Relaxed structures from a DFT study of MeOH adsorbed on bare Ir(111)

They can include metastable forms and reference structures, such as a clean host or a free molecule. Learned potentials proposed many of the starting structures, and made any amorphous part.

A slab (CH4Ir64O), relaxed in r2SCAN+rVV10 with the first 32 atoms held:
70
Lattice="10.8437 0 0 -5.4218 9.3909 0 0 0 24" pbc="T T F"
Ir 0 1.565 5
Ir 2.711 1.565 5
Ir 5.422 1.565 5
Ir 8.133 1.565 5
Ir -1.355 3.913 5
Ir 1.355 3.913 5
Ir 4.066 3.913 5
Ir 6.777 3.913 5
Ir -2.711 6.261 5
Ir 0 6.261 5
Ir 2.711 6.261 5
Ir 5.422 6.261 5
Ir -4.066 8.608 5
Ir -1.355 8.608 5
Ir 1.355 8.608 5
Ir 4.066 8.608 5
Ir 1.355 0.783 7.213
Ir 4.066 0.783 7.213
Ir 6.777 0.783 7.213
Ir 9.488 0.783 7.213
Ir 0 3.13 7.213
Ir 2.711 3.13 7.213
Ir 5.422 3.13 7.213
Ir 8.133 3.13 7.213
Ir -1.355 5.478 7.213
Ir 1.355 5.478 7.213
Ir 4.066 5.478 7.213
Ir 6.777 5.478 7.213
Ir -2.711 7.826 7.213
Ir 0 7.826 7.213
Ir 2.711 7.826 7.213
Ir 5.422 7.826 7.213
Ir -1.35 2.344 9.388
Ir 1.361 2.345 9.392
Ir 4.072 2.345 9.392
Ir 6.784 2.343 9.386
Ir -2.707 4.7 9.413
Ir 0.003 4.693 9.392
Ir 2.716 4.691 9.392
Ir 5.43 4.693 9.393
Ir -4.057 7.037 9.409
Ir -1.359 7.036 9.414
Ir 1.361 7.04 9.388
Ir 4.071 7.041 9.386
Ir -5.416 9.387 9.39
Ir -2.705 9.385 9.393
Ir 0.006 9.388 9.388
Ir 2.717 9.388 9.391
Ir 0.005 1.561 11.563
Ir 2.716 1.563 11.564
Ir 5.428 1.562 11.564
Ir 8.137 1.562 11.564
Ir -1.34 3.892 11.56
Ir 1.362 3.909 11.565
Ir 4.071 3.909 11.565
Ir 6.77 3.897 11.562
Ir -2.696 6.255 11.617
Ir 0.025 6.258 11.56
Ir 2.717 6.259 11.563
Ir 5.408 6.253 11.563
Ir -4.067 8.622 11.561
Ir -1.345 8.62 11.56
Ir 1.361 8.606 11.564
Ir 4.071 8.605 11.563
O -2.829 6.288 13.842
H 7.145 5.881 13.974
H -1.776 4.545 14.348
H -0.898 6.092 14.461
C -1.849 5.595 14.645
H -2.132 5.688 15.694

A slab (CH4Ir64O), relaxed in r2SCAN+rVV10 with the first 32 atoms held:
70
Lattice="10.8437 0 0 -5.4218 9.3909 0 0 0 24" pbc="T T F"
Ir 0 1.565 5
Ir 2.711 1.565 5
Ir 5.422 1.565 5
Ir 8.133 1.565 5
Ir -1.355 3.913 5
Ir 1.355 3.913 5
Ir 4.066 3.913 5
Ir 6.777 3.913 5
Ir -2.711 6.261 5
Ir 0 6.261 5
Ir 2.711 6.261 5
Ir 5.422 6.261 5
Ir -4.066 8.608 5
Ir -1.355 8.608 5
Ir 1.355 8.608 5
Ir 4.066 8.608 5
Ir 1.355 0.783 7.213
Ir 4.066 0.783 7.213
Ir 6.777 0.783 7.213
Ir 9.488 0.783 7.213
Ir 0 3.13 7.213
Ir 2.711 3.13 7.213
Ir 5.422 3.13 7.213
Ir 8.133 3.13 7.213
Ir -1.355 5.478 7.213
Ir 1.355 5.478 7.213
Ir 4.066 5.478 7.213
Ir 6.777 5.478 7.213
Ir -2.711 7.826 7.213
Ir 0 7.826 7.213
Ir 2.711 7.826 7.213
Ir 5.422 7.826 7.213
Ir -1.35 2.345 9.392
Ir 1.361 2.343 9.387
Ir 4.072 2.344 9.387
Ir 6.783 2.345 9.392
Ir -2.706 4.691 9.392
Ir 0.007 4.692 9.392
Ir 2.717 4.7 9.413
Ir 5.424 4.694 9.393
Ir -4.059 7.041 9.385
Ir -1.349 7.04 9.389
Ir 1.37 7.035 9.413
Ir 4.068 7.037 9.409
Ir -5.415 9.387 9.388
Ir -2.704 9.387 9.391
Ir 0.006 9.387 9.39
Ir 2.717 9.385 9.393
Ir 0.005 1.561 11.564
Ir 2.716 1.562 11.564
Ir 5.426 1.562 11.563
Ir 8.138 1.563 11.564
Ir -1.352 3.909 11.564
Ir 1.35 3.895 11.559
Ir 4.084 3.894 11.563
Ir 6.782 3.91 11.567
Ir -2.707 6.259 11.562
Ir -0.015 6.256 11.561
Ir 2.711 6.256 11.616
Ir 5.446 6.255 11.562
Ir -4.062 8.605 11.563
Ir -1.352 8.606 11.564
Ir 1.354 8.623 11.562
Ir 4.076 8.62 11.559
O 2.84 6.287 13.843
H 3.682 5.825 13.98
H 1.687 4.613 14.361
H 0.895 6.206 14.441
C 1.815 5.661 14.644
H 2.092 5.756 15.695

A slab (CH4Ir64O), relaxed in r2SCAN+rVV10 with the first 32 atoms held:
70
Lattice="10.8437 0 0 -5.4218 9.3909 0 0 0 24" pbc="T T F"
Ir 0 1.565 5
Ir 2.711 1.565 5
Ir 5.422 1.565 5
Ir 8.133 1.565 5
Ir -1.355 3.913 5
Ir 1.355 3.913 5
Ir 4.066 3.913 5
Ir 6.777 3.913 5
Ir -2.711 6.261 5
Ir 0 6.261 5
Ir 2.711 6.261 5
Ir 5.422 6.261 5
Ir -4.066 8.608 5
Ir -1.355 8.608 5
Ir 1.355 8.608 5
Ir 4.066 8.608 5
Ir 1.355 0.783 7.213
Ir 4.066 0.783 7.213
Ir 6.777 0.783 7.213
Ir 9.488 0.783 7.213
Ir 0 3.13 7.213
Ir 2.711 3.13 7.213
Ir 5.422 3.13 7.213
Ir 8.133 3.13 7.213
Ir -1.355 5.478 7.213
Ir 1.355 5.478 7.213
Ir 4.066 5.478 7.213
Ir 6.777 5.478 7.213
Ir -2.711 7.826 7.213
Ir 0 7.826 7.213
Ir 2.711 7.826 7.213
Ir 5.422 7.826 7.213
Ir -1.35 2.345 9.393
Ir 1.362 2.342 9.386
Ir 4.072 2.342 9.386
Ir 6.784 2.345 9.392
Ir -2.706 4.691 9.392
Ir 0.009 4.693 9.393
Ir 2.716 4.696 9.411
Ir 5.423 4.693 9.393
Ir -4.062 7.04 9.389
Ir -1.349 7.04 9.389
Ir 1.369 7.035 9.411
Ir 4.063 7.036 9.414
Ir -5.415 9.388 9.389
Ir -2.705 9.388 9.39
Ir 0.006 9.387 9.389
Ir 2.717 9.386 9.392
Ir 0.006 1.563 11.564
Ir 2.716 1.562 11.564
Ir 5.425 1.563 11.563
Ir 8.138 1.564 11.565
Ir -1.351 3.909 11.565
Ir 1.349 3.897 11.562
Ir 4.083 3.894 11.563
Ir 6.782 3.91 11.566
Ir -2.706 6.259 11.563
Ir -0.015 6.253 11.561
Ir 2.717 6.263 11.615
Ir 5.445 6.256 11.56
Ir -4.061 8.605 11.563
Ir -1.351 8.606 11.563
Ir 1.355 8.625 11.561
Ir 4.077 8.621 11.56
O 2.8 6.16 13.841
H 2.86 5.202 13.976
H 0.766 6.243 14.352
H 1.695 7.76 14.447
C 1.721 6.69 14.642
H 1.943 6.498 15.692

A slab (CH4Ir64O), relaxed in r2SCAN+rVV10 with the first 32 atoms held:
70
Lattice="10.8437 0 0 -5.4218 9.3909 0 0 0 24" pbc="T T F"
Ir 0 1.565 5
Ir 2.711 1.565 5
Ir 5.422 1.565 5
Ir 8.133 1.565 5
Ir -1.355 3.913 5
Ir 1.355 3.913 5
Ir 4.066 3.913 5
Ir 6.777 3.913 5
Ir -2.711 6.261 5
Ir 0 6.261 5
Ir 2.711 6.261 5
Ir 5.422 6.261 5
Ir -4.066 8.608 5
Ir -1.355 8.608 5
Ir 1.355 8.608 5
Ir 4.066 8.608 5
Ir 1.355 0.783 7.213
Ir 4.066 0.783 7.213
Ir 6.777 0.783 7.213
Ir 9.488 0.783 7.213
Ir 0 3.13 7.213
Ir 2.711 3.13 7.213
Ir 5.422 3.13 7.213
Ir 8.133 3.13 7.213
Ir -1.355 5.478 7.213
Ir 1.355 5.478 7.213
Ir 4.066 5.478 7.213
Ir 6.777 5.478 7.213
Ir -2.711 7.826 7.213
Ir 0 7.826 7.213
Ir 2.711 7.826 7.213
Ir 5.422 7.826 7.213
Ir -1.349 2.344 9.389
Ir 1.361 2.345 9.389
Ir 4.073 2.345 9.392
Ir 6.782 2.344 9.392
Ir -2.703 4.694 9.393
Ir 0.004 4.703 9.414
Ir 2.714 4.694 9.392
Ir 5.427 4.691 9.391
Ir -4.06 7.04 9.39
Ir -1.345 7.039 9.409
Ir 1.354 7.038 9.413
Ir 4.072 7.04 9.388
Ir -5.416 9.387 9.391
Ir -2.707 9.389 9.386
Ir 0.006 9.385 9.393
Ir 2.718 9.388 9.386
Ir 0.005 1.561 11.564
Ir 2.716 1.561 11.563
Ir 5.427 1.563 11.566
Ir 8.139 1.562 11.564
Ir -1.36 3.898 11.56
Ir 1.37 3.893 11.561
Ir 4.073 3.909 11.565
Ir 6.782 3.909 11.564
Ir -2.723 6.254 11.561
Ir 0.012 6.251 11.617
Ir 2.737 6.258 11.56
Ir 5.427 6.259 11.563
Ir -4.061 8.606 11.563
Ir -1.356 8.625 11.563
Ir 1.365 8.623 11.562
Ir 4.071 8.606 11.563
O -0.084 6.354 13.842
H -0.152 7.313 13.972
H 1.949 6.29 14.357
H 1.03 4.766 14.463
C 0.996 5.838 14.649
H 0.772 6.037 15.697

A slab (CH4Ir64O), relaxed in rev-vdW-DF2 with the first 32 atoms held:
70
Lattice="10.9141 0 0 -5.4571 9.4519 0 0 0 24.156" pbc="T T F"
Ir 0 1.575 5.033
Ir 2.729 1.575 5.033
Ir 5.457 1.575 5.033
Ir 8.186 1.575 5.033
Ir -1.364 3.938 5.033
Ir 1.364 3.938 5.033
Ir 4.092 3.938 5.033
Ir 6.821 3.938 5.033
Ir -2.729 6.302 5.033
Ir 0 6.302 5.033
Ir 2.729 6.302 5.033
Ir 5.457 6.302 5.033
Ir -4.092 8.664 5.033
Ir -1.364 8.664 5.033
Ir 1.364 8.664 5.033
Ir 4.092 8.664 5.033
Ir 1.364 0.788 7.26
Ir 4.092 0.788 7.26
Ir 6.821 0.788 7.26
Ir 9.55 0.788 7.26
Ir 0 3.15 7.26
Ir 2.729 3.15 7.26
Ir 5.457 3.15 7.26
Ir 8.186 3.15 7.26
Ir -1.364 5.514 7.26
Ir 1.364 5.514 7.26
Ir 4.092 5.514 7.26
Ir 6.821 5.514 7.26
Ir -2.729 7.877 7.26
Ir 0 7.877 7.26
Ir 2.729 7.877 7.26
Ir 5.457 7.877 7.26
Ir 1.37 2.359 9.448
Ir 4.097 2.358 9.447
Ir -4.089 7.086 9.45
Ir -1.359 7.086 9.449
Ir -5.451 9.449 9.45
Ir 0.005 9.449 9.45
Ir -1.359 2.361 9.453
Ir 6.827 2.361 9.452
Ir -2.724 4.722 9.453
Ir 0.007 4.724 9.453
Ir 2.733 4.728 9.471
Ir 5.458 4.724 9.453
Ir 1.377 7.081 9.471
Ir 4.089 7.082 9.473
Ir -2.723 9.45 9.451
Ir 2.734 9.448 9.452
Ir 0.005 1.574 11.64
Ir 2.732 1.572 11.639
Ir 5.459 1.574 11.638
Ir 8.19 1.575 11.64
Ir -1.361 3.935 11.64
Ir 1.357 3.924 11.638
Ir 4.107 3.921 11.638
Ir 6.825 3.936 11.641
Ir -2.725 6.301 11.638
Ir -0.015 6.295 11.636
Ir 5.479 6.298 11.635
Ir -4.089 8.662 11.639
Ir -1.361 8.663 11.638
Ir 1.363 8.681 11.636
Ir 4.102 8.678 11.635
Ir 2.733 6.305 11.687
O 2.826 6.188 13.945
H 2.879 5.215 14.056
H 0.78 6.27 14.457
H 1.722 7.792 14.582
C 1.744 6.71 14.758
H 1.965 6.497 15.813

A slab (CH4Ir64O), relaxed in vdW-DF2 with the first 32 atoms held:
70
Lattice="11.2731 0 0 -5.6365 9.7628 0 0 0 24.9504" pbc="T T F"
Ir 0 1.627 5.198
Ir 2.818 1.627 5.198
Ir 5.637 1.627 5.198
Ir 8.455 1.627 5.198
Ir -1.409 4.068 5.198
Ir 1.409 4.068 5.198
Ir 4.227 4.068 5.198
Ir 7.045 4.068 5.198
Ir -2.818 6.509 5.198
Ir 0 6.509 5.198
Ir 2.818 6.509 5.198
Ir 5.637 6.509 5.198
Ir -4.227 8.949 5.198
Ir -1.409 8.949 5.198
Ir 1.409 8.949 5.198
Ir 4.227 8.949 5.198
Ir 1.409 0.814 7.499
Ir 4.227 0.814 7.499
Ir 7.045 0.814 7.499
Ir 9.864 0.814 7.499
Ir 0 3.254 7.499
Ir 2.818 3.254 7.499
Ir 5.637 3.254 7.499
Ir 8.455 3.254 7.499
Ir -1.409 5.695 7.499
Ir 1.409 5.695 7.499
Ir 4.227 5.695 7.499
Ir 7.045 5.695 7.499
Ir -2.818 8.136 7.499
Ir 0 8.136 7.499
Ir 2.818 8.136 7.499
Ir 5.637 8.136 7.499
Ir 0.002 -0.001 9.755
Ir 2.82 0 9.757
Ir -1.408 2.44 9.76
Ir 1.412 2.438 9.753
Ir 4.229 2.438 9.752
Ir 7.048 2.441 9.758
Ir -2.817 4.879 9.759
Ir 0.004 4.881 9.758
Ir 2.819 4.886 9.78
Ir 5.634 4.882 9.759
Ir -4.226 7.321 9.755
Ir -1.407 7.322 9.754
Ir 1.418 7.316 9.78
Ir 4.22 7.317 9.782
Ir 0.001 9.762 9.755
Ir 2.82 9.76 9.758
Ir 0.004 1.627 12.022
Ir 2.82 1.626 12.022
Ir 5.637 1.627 12.02
Ir 8.457 1.627 12.022
Ir 4.242 4.048 12.019
Ir -1.407 4.066 12.023
Ir 1.399 4.051 12.018
Ir 7.047 4.066 12.023
Ir -2.816 6.509 12.02
Ir -0.021 6.503 12.016
Ir 5.66 6.506 12.016
Ir -4.226 8.948 12.021
Ir -1.407 8.948 12.02
Ir 1.404 8.97 12.018
Ir 4.236 8.966 12.016
Ir 2.82 6.513 12.07
O 2.937 6.413 14.472
H 3.029 5.454 14.619
H 0.9 6.46 15.062
H 1.804 7.996 15.138
C 1.85 6.927 15.327
H 2.106 6.733 16.368

A slab (CH4Ir64O), relaxed in RPBE with the first 32 atoms held:
70
Lattice="10.9911 0 0 -5.4956 9.5186 0 0 0 24.3264" pbc="T T F"
Ir 0 1.586 5.068
Ir 2.748 1.586 5.068
Ir 5.496 1.586 5.068
Ir 8.244 1.586 5.068
Ir -1.373 3.966 5.068
Ir 1.373 3.966 5.068
Ir 4.121 3.966 5.068
Ir 6.869 3.966 5.068
Ir -2.748 6.346 5.068
Ir 0 6.346 5.068
Ir 2.748 6.346 5.068
Ir 5.496 6.346 5.068
Ir -4.121 8.725 5.068
Ir -1.373 8.725 5.068
Ir 1.373 8.725 5.068
Ir 4.121 8.725 5.068
Ir 1.373 0.794 7.311
Ir 4.121 0.794 7.311
Ir 6.869 0.794 7.311
Ir 9.617 0.794 7.311
Ir 0 3.173 7.311
Ir 2.748 3.173 7.311
Ir 5.496 3.173 7.311
Ir 8.244 3.173 7.311
Ir -1.373 5.553 7.311
Ir 1.373 5.553 7.311
Ir 4.121 5.553 7.311
Ir 6.869 5.553 7.311
Ir -2.748 7.932 7.311
Ir 0 7.932 7.311
Ir 2.748 7.932 7.311
Ir 5.496 7.932 7.311
Ir -1.369 2.377 9.517
Ir 1.379 2.375 9.512
Ir 4.126 2.376 9.512
Ir 6.875 2.378 9.516
Ir -2.743 4.756 9.516
Ir 0.007 4.757 9.516
Ir 2.751 4.761 9.533
Ir 5.498 4.758 9.517
Ir -4.117 7.136 9.514
Ir -1.369 7.136 9.514
Ir 1.386 7.131 9.534
Ir 4.119 7.133 9.535
Ir -5.49 9.517 9.514
Ir -2.742 9.516 9.515
Ir 0.005 9.516 9.514
Ir 2.753 9.515 9.516
Ir 0.005 1.585 11.718
Ir 2.751 1.584 11.718
Ir 5.498 1.585 11.716
Ir 8.247 1.586 11.718
Ir -1.37 3.963 11.719
Ir 1.368 3.954 11.716
Ir 4.135 3.951 11.714
Ir 6.873 3.964 11.719
Ir -2.744 6.345 11.716
Ir -0.012 6.34 11.715
Ir 5.515 6.343 11.713
Ir -4.118 8.724 11.717
Ir -1.371 8.724 11.716
Ir 1.373 8.739 11.714
Ir 4.13 8.737 11.713
Ir 2.752 6.35 11.77
O 2.87 6.166 14.217
H 2.554 5.246 14.277
H 1.012 6.934 14.894
H 2.438 8.013 15.004
C 2.085 6.985 15.128
H 2.268 6.652 16.16
